Relaxed crystal structures

PtBe (P4/mmm), relaxed in PBEsol:
{"group": "P4/mmm", "cell": {"a": 2.774, "c": 2.918}, "sites": [["Pt", "1a", 0, 0, 0], ["Be", "1d", 0.5, 0.5, 0.5]]}

LiPdPtBe (F-43m), relaxed in PBEsol:
{"group": "F-43m", "cell": {"a": 5.682}, "sites": [["Pt", "4c", 0.25, 0.25, 0.25], ["Pd", "4d", 0.75, 0.75, 0.75], ["Be", "4a", 0, 0, 0], ["Li", "4b", 0.5, 0.5, 0.5]]}

MgPt (P4/mmm), relaxed in PBEsol:
{"group": "P4/mmm", "cell": {"a": 2.953, "c": 3.516}, "sites": [["Pt", "1a", 0, 0, 0], ["Mg", "1d", 0.5, 0.5, 0.5]]}
